Relaxed structures from a DFT study of Mg on Cu's site at the top of the slip by 1/2[1-10] on (110) in Cu (Fm-3m)

They can include metastable forms and reference structures, such as a clean host or a free molecule. Learned potentials proposed many of the starting structures, and made any amorphous part.

A guest at one site (Cu135Mg), relaxed in r2SCAN with the slip held:
136
Lattice="5.0568 -7.1514 0 5.0568 7.1514 0 0 -1.7878 21.5596" pbc="T T T"
Cu 3.793 -5.363 0.71
Cu 6.321 -5.363 0.71
Cu 1.264 -1.789 0.709
Cu 3.793 -1.786 0.71
Cu 6.321 -1.786 0.71
Cu 8.849 -1.789 0.709
Cu 3.792 1.788 0.709
Cu 6.321 1.788 0.709
Cu 5.057 -7.152 1.966
Cu 2.529 -3.576 1.97
Cu 5.057 -3.575 1.97
Cu 7.585 -3.576 1.97
Cu 2.528 0 1.97
Cu 5.057 0.001 1.971
Cu 7.585 0 1.97
Cu 5.057 3.574 1.969
Cu 3.792 -5.363 3.23
Cu 6.321 -5.363 3.23
Cu 1.265 -1.789 3.229
Cu 3.793 -1.787 3.233
Cu 6.321 -1.787 3.233
Cu 8.848 -1.789 3.229
Cu 3.793 1.787 3.232
Cu 6.321 1.787 3.232
Cu 5.057 -7.152 4.477
Cu 2.529 -3.576 4.488
Cu 5.057 -3.575 4.486
Cu 7.585 -3.576 4.488
Cu 2.531 0 4.489
Cu 5.057 0.001 4.494
Cu 7.583 0 4.489
Cu 5.057 3.576 4.486
Cu 3.792 -5.369 5.746
Cu 6.321 -5.369 5.746
Cu 1.265 -1.783 5.745
Cu 8.848 -1.783 5.745
Cu 3.795 -1.789 5.758
Cu 6.319 -1.789 5.758
Cu 3.795 1.79 5.758
Cu 6.319 1.79 5.758
Cu 5.057 -7.152 6.996
Cu 2.529 -3.576 6.991
Cu 5.057 -3.593 6.992
Cu 7.585 -3.576 6.991
Cu 2.533 0 7.001
Cu 5.057 0.001 7.007
Cu 7.58 0 7.001
Cu 5.057 3.593 6.991
Cu 3.76 -5.362 8.281
Cu 6.353 -5.362 8.281
Cu 1.297 -1.79 8.28
Cu 3.812 -1.818 8.305
Cu 6.302 -1.818 8.305
Cu 8.817 -1.79 8.28
Cu 3.811 1.819 8.306
Cu 6.302 1.819 8.306
Cu 2.636 -0.001 9.449
Cu 7.478 -0.001 9.449
Cu 2.529 -3.576 9.483
Cu 5.057 -3.633 9.464
Cu 7.585 -3.576 9.483
Cu 5.057 0 9.464
Cu 5.057 3.634 9.463
Mg 5.057 -7.151 9.623
Cu 5.057 -1.806 10.938
Cu 5.057 1.807 10.938
Cu 2.47 -1.773 10.966
Cu 7.644 -1.773 10.966
Cu 2.469 1.773 10.965
Cu 7.644 1.773 10.965
Cu 5.057 -5.266 11.124
Cu 5.057 5.265 11.124
Cu 3.79 0 12.103
Cu 6.324 0 12.103
Cu 3.771 -3.524 12.169
Cu 6.342 -3.524 12.169
Cu 1.248 0 12.189
Cu 8.865 0 12.189
Cu 3.77 3.524 12.17
Cu 6.343 3.524 12.17
Cu 5.057 -1.765 13.435
Cu 5.057 1.766 13.435
Cu 5.057 -5.345 13.515
Cu 2.517 -1.777 13.451
Cu 7.597 -1.777 13.451
Cu 2.516 1.777 13.451
Cu 7.598 1.777 13.451
Cu 5.057 5.345 13.516
Cu 3.79 -3.559 14.705
Cu 6.323 -3.559 14.705
Cu 1.261 0 14.726
Cu 3.788 0 14.686
Cu 6.326 0 14.686
Cu 8.853 0 14.726
Cu 3.79 3.559 14.705
Cu 6.324 3.559 14.705
Cu 5.057 -5.354 15.99
Cu 2.525 -1.787 15.967
Cu 5.057 -1.778 15.96
Cu 7.589 -1.787 15.967
Cu 2.524 1.787 15.966
Cu 5.057 1.778 15.96
Cu 7.589 1.787 15.966
Cu 5.057 5.354 15.989
Cu 3.792 -3.569 17.226
Cu 6.322 -3.569 17.226
Cu 1.262 0 17.236
Cu 3.79 0 17.22
Cu 6.324 0 17.22
Cu 8.851 0 17.236
Cu 3.792 3.569 17.226
Cu 6.322 3.569 17.226
Cu 5.057 -5.359 18.495
Cu 2.527 -1.788 18.487
Cu 5.057 -1.784 18.485
Cu 7.587 -1.788 18.487
Cu 2.526 1.788 18.487
Cu 5.057 1.784 18.484
Cu 7.587 1.788 18.487
Cu 5.057 5.359 18.494
Cu 3.793 -3.573 19.749
Cu 6.321 -3.573 19.749
Cu 3.792 0 19.746
Cu 6.322 0 19.746
Cu 3.792 3.573 19.749
Cu 6.321 3.573 19.749
Cu 1.263 0 19.752
Cu 8.85 0 19.752
Cu 5.057 -5.361 21.011
Cu 2.528 -1.788 21.008
Cu 5.057 -1.786 21.008
Cu 7.586 -1.788 21.008
Cu 2.528 1.788 21.008
Cu 5.057 1.786 21.007
Cu 7.586 1.788 21.008
Cu 5.057 5.362 21.009

A guest at one site (Cu135Mg), relaxed in r2SCAN with the slip held:
136
Lattice="5.0568 -7.1514 0 5.0568 7.1514 0 0 -1.7878 21.5596" pbc="T T T"
Cu 3.793 -5.363 0.709
Cu 6.321 -5.363 0.701
Cu 1.264 -1.789 0.709
Cu 3.793 -1.788 0.707
Cu 6.321 -1.786 0.708
Cu 8.849 -1.788 0.707
Cu 3.792 1.788 0.709
Cu 6.321 1.788 0.71
Cu 5.056 -7.152 1.968
Cu 2.529 -3.577 1.972
Cu 5.056 -3.575 1.968
Cu 7.585 -3.575 1.968
Cu 2.529 -0.001 1.968
Cu 5.056 0.001 1.973
Cu 7.585 0.001 1.973
Cu 5.056 3.574 1.972
Cu 3.793 -5.363 3.238
Cu 6.321 -5.364 3.216
Cu 1.264 -1.789 3.233
Cu 3.793 -1.788 3.23
Cu 6.321 -1.787 3.233
Cu 8.849 -1.788 3.23
Cu 3.792 1.788 3.238
Cu 6.321 1.788 3.236
Cu 5.057 -7.148 4.487
Cu 2.528 -3.579 4.495
Cu 5.057 -3.58 4.487
Cu 7.585 -3.58 4.487
Cu 2.528 0.004 4.487
Cu 5.057 0.004 4.496
Cu 7.585 0.004 4.496
Cu 5.058 3.572 4.495
Cu 6.321 -5.364 5.737
Cu 3.793 -1.788 5.738
Cu 8.849 -1.788 5.738
Cu 3.795 -5.363 5.779
Cu 1.264 -1.783 5.756
Cu 6.321 -1.794 5.756
Cu 3.79 1.788 5.779
Cu 6.321 1.788 5.766
Cu 5.035 -7.166 7
Cu 2.519 -3.565 7.006
Cu 5.035 -3.561 7.001
Cu 7.607 -3.561 7.001
Cu 2.55 -0.015 7
Cu 5.067 -0.011 7.006
Cu 7.575 -0.011 7.006
Cu 5.066 3.587 7.006
Cu 3.744 -5.363 8.344
Cu 3.793 -1.788 8.283
Cu 6.321 -1.837 8.32
Cu 8.849 -1.788 8.283
Cu 1.264 -1.74 8.318
Cu 3.841 1.788 8.344
Cu 6.321 1.788 8.311
Mg 6.321 -5.362 8.407
Cu 4.969 -7.205 9.532
Cu 2.494 -3.551 9.468
Cu 4.967 -3.522 9.534
Cu 7.675 -3.522 9.534
Cu 2.616 -0.054 9.532
Cu 5.091 -0.025 9.468
Cu 7.551 -0.025 9.468
Cu 5.092 3.6 9.468
Cu 5.063 -5.364 10.977
Cu 2.524 -1.821 11.022
Cu 5.063 -1.754 11.023
Cu 7.579 -1.754 11.023
Cu 2.522 1.787 10.977
Cu 5.044 1.788 10.95
Cu 7.598 1.788 10.95
Cu 5.062 5.33 11.022
Cu 3.802 -3.584 12.145
Cu 6.321 -3.572 12.134
Cu 1.264 -0.004 12.134
Cu 3.783 0.008 12.145
Cu 8.859 0.008 12.145
Cu 3.783 3.567 12.145
Cu 6.321 0.031 12.153
Cu 6.321 3.545 12.151
Cu 5.062 -5.364 13.45
Cu 2.524 1.788 13.45
Cu 5.05 1.788 13.445
Cu 7.592 1.788 13.445
Cu 2.527 -1.793 13.461
Cu 5.058 -1.783 13.462
Cu 7.584 -1.783 13.462
Cu 5.058 5.358 13.461
Cu 3.795 -3.578 14.695
Cu 6.321 -3.576 14.693
Cu 1.264 0 14.692
Cu 3.791 0.002 14.695
Cu 6.321 0.006 14.699
Cu 8.851 0.002 14.695
Cu 3.791 3.574 14.695
Cu 6.321 3.57 14.697
Cu 5.058 -5.364 15.962
Cu 2.528 -1.789 15.964
Cu 5.057 -1.787 15.965
Cu 7.585 -1.787 15.965
Cu 2.527 1.788 15.962
Cu 5.056 1.788 15.962
Cu 7.586 1.788 15.962
Cu 5.057 5.363 15.964
Cu 3.793 -3.576 17.22
Cu 6.321 -3.575 17.218
Cu 1.264 -0.001 17.218
Cu 3.792 0 17.22
Cu 6.321 0.001 17.222
Cu 8.85 0 17.22
Cu 3.792 3.575 17.22
Cu 6.321 3.575 17.221
Cu 5.057 -5.363 18.482
Cu 2.528 -1.788 18.483
Cu 5.057 -1.788 18.484
Cu 7.585 -1.788 18.484
Cu 2.528 1.788 18.482
Cu 5.057 1.788 18.484
Cu 7.585 1.788 18.484
Cu 5.057 5.363 18.483
Cu 3.793 -3.576 19.744
Cu 6.321 -3.575 19.744
Cu 1.264 0 19.741
Cu 3.792 0 19.745
Cu 6.321 0 19.746
Cu 8.85 0 19.745
Cu 3.792 3.576 19.744
Cu 6.321 3.575 19.745
Cu 5.057 -5.363 21.006
Cu 2.528 -1.788 21.006
Cu 5.057 -1.787 21.008
Cu 7.585 -1.787 21.008
Cu 2.528 1.788 21.006
Cu 5.057 1.787 21.007
Cu 7.585 1.787 21.007
Cu 5.057 5.363 21.006

A guest at one site (Cu135Mg), relaxed in r2SCAN with the slip held:
136
Lattice="5.0568 -7.1514 0 5.0568 7.1514 0 0 -1.7878 21.5596" pbc="T T T"
Cu 3.792 -5.361 0.701
Cu 6.321 -5.361 0.701
Cu 1.265 -1.79 0.701
Cu 3.792 -1.785 0.709
Cu 6.322 -1.785 0.709
Cu 8.849 -1.79 0.701
Cu 3.792 1.785 0.709
Cu 6.322 1.785 0.709
Cu 5.057 -7.151 1.943
Cu 2.529 -3.576 1.966
Cu 5.057 -3.571 1.967
Cu 7.585 -3.576 1.966
Cu 2.527 0 1.972
Cu 5.057 0 1.976
Cu 7.587 0 1.972
Cu 5.057 3.571 1.967
Cu 3.794 -5.363 3.221
Cu 6.32 -5.363 3.221
Cu 1.263 -1.788 3.221
Cu 3.792 -1.783 3.239
Cu 6.322 -1.783 3.239
Cu 8.85 -1.788 3.221
Cu 3.792 1.783 3.239
Cu 6.322 1.783 3.239
Cu 5.057 -7.152 4.448
Cu 2.529 -3.576 4.477
Cu 5.057 -3.574 4.487
Cu 7.585 -3.576 4.477
Cu 2.522 0.001 4.508
Cu 5.057 0 4.506
Cu 7.591 0.001 4.508
Cu 5.057 3.574 4.487
Cu 3.766 -5.33 5.743
Cu 6.348 -5.33 5.743
Cu 1.291 -1.821 5.741
Cu 8.823 -1.821 5.741
Cu 3.802 -1.803 5.77
Cu 6.312 -1.803 5.77
Cu 3.802 1.803 5.77
Cu 6.312 1.803 5.77
Mg 5.057 -7.151 7.03
Cu 2.528 -3.576 7.03
Cu 5.057 -3.603 7.023
Cu 7.585 -3.576 7.03
Cu 2.578 0 7.012
Cu 5.057 0 7.015
Cu 7.536 0 7.012
Cu 5.057 3.602 7.022
Cu 3.797 -1.798 8.328
Cu 6.317 -1.798 8.328
Cu 3.797 1.797 8.329
Cu 6.316 1.797 8.329
Cu 3.775 -5.336 8.376
Cu 6.338 -5.336 8.376
Cu 1.282 -1.815 8.373
Cu 8.832 -1.815 8.373
Cu 2.528 -3.575 9.523
Cu 5.057 -3.56 9.499
Cu 7.586 -3.575 9.523
Cu 2.526 -0.001 9.47
Cu 5.057 0 9.478
Cu 7.587 -0.001 9.47
Cu 5.057 3.561 9.499
Cu 5.057 -7.151 9.57
Cu 5.057 -5.338 10.998
Cu 2.526 -1.772 10.986
Cu 5.057 -1.776 10.986
Cu 7.587 -1.772 10.986
Cu 2.526 1.771 10.986
Cu 5.057 1.776 10.985
Cu 7.587 1.771 10.986
Cu 5.057 5.338 10.998
Cu 3.788 -3.566 12.138
Cu 6.326 -3.566 12.138
Cu 1.257 0 12.142
Cu 3.793 0 12.148
Cu 6.321 0 12.148
Cu 8.856 0 12.142
Cu 3.788 3.566 12.138
Cu 6.326 3.566 12.138
Cu 2.526 -1.787 13.448
Cu 5.057 -1.787 13.45
Cu 7.588 -1.787 13.448
Cu 2.525 1.787 13.448
Cu 5.057 1.787 13.449
Cu 7.588 1.787 13.448
Cu 5.057 -5.359 13.451
Cu 5.057 5.358 13.45
Cu 3.792 -3.574 14.691
Cu 6.322 -3.574 14.691
Cu 1.263 0 14.693
Cu 3.791 0 14.693
Cu 6.322 0 14.693
Cu 8.85 0 14.693
Cu 3.792 3.574 14.691
Cu 6.321 3.574 14.691
Cu 5.057 -5.362 15.959
Cu 2.528 -1.788 15.959
Cu 5.057 -1.787 15.959
Cu 7.586 -1.788 15.959
Cu 2.528 1.788 15.959
Cu 5.057 1.787 15.959
Cu 7.586 1.788 15.959
Cu 5.057 5.362 15.958
Cu 3.792 -3.574 17.217
Cu 6.321 -3.574 17.217
Cu 1.264 0.001 17.216
Cu 3.792 0 17.217
Cu 6.321 0 17.217
Cu 8.85 0.001 17.216
Cu 3.792 3.574 17.216
Cu 6.321 3.574 17.216
Cu 5.057 -5.362 18.479
Cu 2.527 -1.788 18.479
Cu 5.057 -1.788 18.481
Cu 7.586 -1.788 18.479
Cu 2.528 1.788 18.479
Cu 5.057 1.786 18.479
Cu 7.586 1.788 18.479
Cu 5.057 5.363 18.475
Cu 3.792 -3.575 19.743
Cu 6.322 -3.575 19.743
Cu 1.263 0.001 19.74
Cu 3.792 -0.001 19.742
Cu 6.322 -0.001 19.742
Cu 8.85 0.001 19.74
Cu 3.793 3.574 19.74
Cu 6.32 3.574 19.74
Cu 5.057 -5.36 21.003
Cu 2.527 -1.788 21.004
Cu 5.057 -1.788 21.006
Cu 7.586 -1.788 21.004
Cu 2.528 1.788 21.003
Cu 5.057 1.785 21.003
Cu 7.585 1.788 21.003
Cu 5.057 5.363 20.994

A guest at one site (Cu135Mg), relaxed in r2SCAN with the slip held:
136
Lattice="5.0568 -7.1514 0 5.0568 7.1514 0 0 -1.7878 21.5596" pbc="T T T"
Mg 6.321 -5.364 0.715
Cu 1.264 -1.767 0.715
Cu 3.793 -1.788 0.715
Cu 6.321 -1.809 0.715
Cu 8.849 -1.788 0.715
Cu 3.841 1.788 0.715
Cu 6.321 1.788 0.715
Cu 8.801 1.788 0.715
Cu 5.031 -7.185 2.01
Cu 2.52 -3.564 1.983
Cu 5.031 -3.542 2.011
Cu 7.611 -3.542 2.011
Cu 2.554 -0.033 2.01
Cu 5.065 -0.011 1.983
Cu 7.577 -0.011 1.983
Cu 5.065 3.587 1.983
Cu 3.799 -5.364 3.242
Cu 3.786 1.787 3.242
Cu 6.321 1.788 3.244
Cu 6.321 -5.363 3.305
Cu 1.264 -1.791 3.263
Cu 3.792 -1.788 3.275
Cu 6.321 -1.784 3.263
Cu 8.85 -1.788 3.275
Cu 5.058 -7.152 4.528
Cu 2.529 -3.58 4.511
Cu 5.058 -3.575 4.528
Cu 7.584 -3.575 4.528
Cu 2.527 -0.001 4.528
Cu 5.056 0.004 4.512
Cu 7.586 0.004 4.512
Cu 5.056 3.571 4.511
Cu 3.794 -5.364 5.782
Cu 6.321 -5.363 5.812
Cu 1.264 -1.792 5.788
Cu 3.792 -1.788 5.789
Cu 6.321 -1.783 5.788
Cu 8.849 -1.788 5.789
Cu 3.791 1.788 5.782
Cu 6.321 1.788 5.778
Cu 5.056 -7.153 7.033
Cu 2.529 -3.579 7.026
Cu 5.056 -3.573 7.033
Cu 7.586 -3.573 7.033
Cu 2.529 -0.002 7.033
Cu 5.056 0.003 7.027
Cu 7.586 0.003 7.027
Cu 5.056 3.573 7.026
Cu 3.794 -5.364 8.338
Cu 6.321 -5.363 8.348
Cu 1.264 -1.79 8.338
Cu 3.792 -1.788 8.339
Cu 6.321 -1.786 8.338
Cu 8.85 -1.788 8.339
Cu 3.792 1.788 8.338
Cu 6.321 1.787 8.334
Cu 5.057 -7.153 9.492
Cu 2.529 -3.577 9.488
Cu 5.057 -3.574 9.492
Cu 7.585 -3.574 9.492
Cu 2.528 -0.001 9.492
Cu 5.057 0.001 9.489
Cu 7.585 0.001 9.489
Cu 5.057 3.574 9.488
Cu 5.056 -5.363 10.975
Cu 2.529 -1.79 10.975
Cu 5.057 -1.786 10.977
Cu 7.585 -1.786 10.977
Cu 2.529 1.789 10.975
Cu 5.057 1.788 10.975
Cu 7.585 1.788 10.975
Cu 5.056 5.361 10.975
Cu 3.793 -3.576 12.127
Cu 6.321 -3.574 12.126
Cu 1.264 0 12.121
Cu 3.792 0 12.127
Cu 6.321 0.001 12.13
Cu 8.85 0 12.127
Cu 3.792 3.576 12.127
Cu 6.321 3.574 12.127
Cu 5.057 -5.363 13.435
Cu 2.528 -1.789 13.434
Cu 5.056 -1.787 13.437
Cu 7.586 -1.787 13.437
Cu 2.528 1.789 13.435
Cu 5.056 1.787 13.436
Cu 7.586 1.787 13.436
Cu 5.057 5.362 13.434
Cu 3.793 -3.576 14.678
Cu 6.321 -3.573 14.678
Cu 1.264 0 14.669
Cu 3.792 0 14.679
Cu 6.321 0 14.682
Cu 8.85 0 14.679
Cu 3.792 3.575 14.678
Cu 6.321 3.573 14.679
Cu 5.056 -5.362 15.942
Cu 2.529 -1.79 15.942
Cu 5.056 -1.785 15.949
Cu 7.586 -1.785 15.949
Cu 2.529 1.79 15.942
Cu 5.056 1.785 15.948
Cu 7.586 1.785 15.948
Cu 5.056 5.362 15.942
Cu 3.793 -3.576 17.201
Cu 6.321 -3.571 17.202
Cu 1.264 0 17.179
Cu 3.791 0 17.208
Cu 6.321 0 17.212
Cu 8.851 0 17.208
Cu 3.792 3.576 17.201
Cu 6.321 3.571 17.203
Cu 5.058 -5.363 18.459
Cu 2.527 -1.789 18.458
Cu 5.056 -1.783 18.475
Cu 7.586 -1.783 18.475
Cu 2.527 1.788 18.459
Cu 5.056 1.783 18.474
Cu 7.586 1.783 18.474
Cu 5.058 5.363 18.458
Cu 3.793 -3.576 19.716
Cu 6.321 -3.572 19.728
Cu 1.264 -0.001 19.685
Cu 3.786 0 19.748
Cu 6.321 0 19.746
Cu 8.856 0 19.748
Cu 3.792 3.576 19.716
Cu 6.321 3.572 19.728
Cu 5.031 -5.33 20.98
Cu 2.554 -1.821 20.978
Cu 5.065 -1.799 21.006
Cu 7.577 -1.799 21.006
Cu 2.554 1.821 20.98
Cu 5.065 1.799 21.006
Cu 7.577 1.799 21.006
Cu 5.031 5.33 20.978

A guest at one site (Cu135Mg), relaxed in r2SCAN with the slip held:
136
Lattice="5.0568 -7.1514 0 5.0568 7.1514 0 0 -1.7878 21.5596" pbc="T T T"
Cu 1.256 -1.777 0.718
Cu 3.767 -1.755 0.747
Cu 6.346 -1.755 0.747
Cu 8.858 -1.777 0.718
Cu 1.289 1.755 0.746
Cu 3.801 1.777 0.718
Cu 6.313 1.777 0.718
Cu 8.824 1.755 0.746
Cu 5.057 -7.155 1.997
Cu 2.535 -3.576 1.976
Cu 5.057 -3.575 2.039
Cu 7.578 -3.576 1.976
Cu 2.528 0 2.008
Cu 5.057 0.004 1.997
Cu 7.585 0 2.008
Cu 5.057 3.575 1.979
Cu 3.794 -5.364 3.268
Cu 6.32 -5.364 3.268
Cu 1.265 -1.793 3.251
Cu 3.794 -1.787 3.269
Cu 6.32 -1.787 3.269
Cu 8.848 -1.793 3.251
Cu 3.792 1.792 3.252
Cu 6.322 1.792 3.252
Cu 5.057 -7.156 4.518
Cu 2.53 -3.576 4.512
Cu 5.057 -3.576 4.541
Cu 7.584 -3.576 4.512
Cu 2.528 0 4.519
Cu 5.057 0.005 4.518
Cu 7.585 0 4.519
Cu 5.057 3.576 4.509
Cu 3.792 -5.365 5.788
Cu 6.321 -5.365 5.788
Cu 1.265 -1.791 5.781
Cu 3.792 -1.786 5.788
Cu 6.321 -1.786 5.788
Cu 8.849 -1.791 5.781
Cu 3.792 1.79 5.781
Cu 6.322 1.79 5.781
Cu 5.057 -7.154 7.027
Cu 2.529 -3.576 7.027
Cu 5.057 -3.575 7.036
Cu 7.585 -3.576 7.027
Cu 2.528 0 7.028
Cu 5.057 0.003 7.027
Cu 7.585 0 7.028
Cu 5.057 3.575 7.024
Cu 3.793 -5.364 8.337
Cu 6.32 -5.364 8.337
Cu 1.265 -1.789 8.334
Cu 3.793 -1.787 8.337
Cu 6.321 -1.787 8.337
Cu 8.849 -1.789 8.334
Cu 3.792 1.788 8.334
Cu 6.322 1.788 8.334
Cu 5.057 -7.155 9.487
Cu 2.529 -3.576 9.488
Cu 5.057 -3.574 9.492
Cu 7.585 -3.576 9.488
Cu 2.528 0 9.488
Cu 5.057 0.002 9.488
Cu 7.586 0 9.488
Cu 5.057 3.575 9.486
Cu 5.057 -5.365 10.968
Cu 2.529 -1.788 10.972
Cu 5.057 -1.785 10.973
Cu 7.585 -1.788 10.972
Cu 2.528 1.788 10.972
Cu 5.057 1.789 10.974
Cu 7.585 1.788 10.972
Cu 5.057 5.361 10.972
Cu 3.793 -3.575 12.123
Cu 6.32 -3.575 12.123
Cu 1.264 -0.001 12.123
Cu 3.792 0.001 12.126
Cu 6.322 0.001 12.126
Cu 8.85 -0.001 12.123
Cu 3.792 3.575 12.126
Cu 6.322 3.575 12.126
Cu 5.057 -5.364 13.425
Cu 2.529 -1.788 13.432
Cu 5.057 -1.785 13.433
Cu 7.585 -1.788 13.432
Cu 2.528 1.788 13.433
Cu 5.057 1.788 13.436
Cu 7.586 1.788 13.433
Cu 5.057 5.361 13.433
Cu 3.792 -3.574 14.672
Cu 6.321 -3.574 14.672
Cu 1.265 -0.002 14.672
Cu 3.792 0.003 14.679
Cu 6.322 0.003 14.679
Cu 8.849 -0.002 14.672
Cu 3.792 3.573 14.679
Cu 6.322 3.573 14.679
Cu 5.057 -5.364 15.92
Cu 2.528 -1.788 15.941
Cu 5.057 -1.783 15.942
Cu 7.585 -1.788 15.941
Cu 2.527 1.788 15.948
Cu 7.586 1.788 15.948
Cu 5.057 5.359 15.943
Cu 5.057 1.788 15.951
Cu 3.794 -3.575 17.192
Cu 6.32 -3.575 17.192
Cu 1.263 -0.001 17.192
Cu 3.792 0.005 17.209
Cu 6.322 0.005 17.209
Cu 8.85 -0.001 17.192
Cu 3.792 3.571 17.209
Cu 6.322 3.571 17.209
Cu 5.057 -5.364 18.421
Cu 2.529 -1.788 18.452
Cu 5.057 -1.785 18.463
Cu 7.585 -1.788 18.452
Cu 2.522 1.788 18.484
Cu 5.057 1.788 18.481
Cu 7.592 1.788 18.484
Cu 5.057 5.36 18.463
Cu 3.767 -3.542 19.714
Cu 6.346 -3.542 19.714
Cu 1.289 -0.033 19.713
Cu 3.801 -0.011 19.742
Cu 6.313 -0.011 19.742
Cu 8.824 -0.033 19.713
Cu 3.801 3.587 19.742
Cu 6.313 3.587 19.742
Mg 5.057 -5.364 21.01
Cu 2.528 -1.788 21.01
Cu 5.057 -1.809 21.01
Cu 7.585 -1.788 21.01
Cu 2.577 1.788 21.01
Cu 5.057 1.788 21.01
Cu 7.537 1.788 21.01
Cu 5.057 5.384 21.01
